Relaxed crystal structures

KCoIO6 (C2/c), relaxed in r2SCAN+U:
{"group": "C2/c", "cell": {"a": 5.011, "b": 8.565, "c": 12.107, "beta": 90.64}, "sites": [["K", "4a", 0, 0, 0], ["Co", "4e", 0, 0.3286, 0.25], ["I", "4e", 0, 0.6675, 0.25], ["O", "8f", 0.1197, 0.4995, 0.3374], ["O", "8f", 0.1884, 0.1927, 0.338], ["O", "8f", 0.1903, 0.811, 0.338]]}

KCoIO6 (Ama2), relaxed in r2SCAN+U:
{"group": "Ama2", "cell": {"a": 12.11, "b": 5.01, "c": 8.564}, "sites": [["K", "4b", 0.25, -0.0066, 0], ["Co", "4a", 0, 0, 0.3287], ["I", "4a", 0, 0, 0.6676], ["O", "8c", 0.0874, 0.1174, 0.4996], ["O", "8c", 0.0879, 0.186, 0.1928], ["O", "8c", 0.088, 0.1879, 0.8111]]}
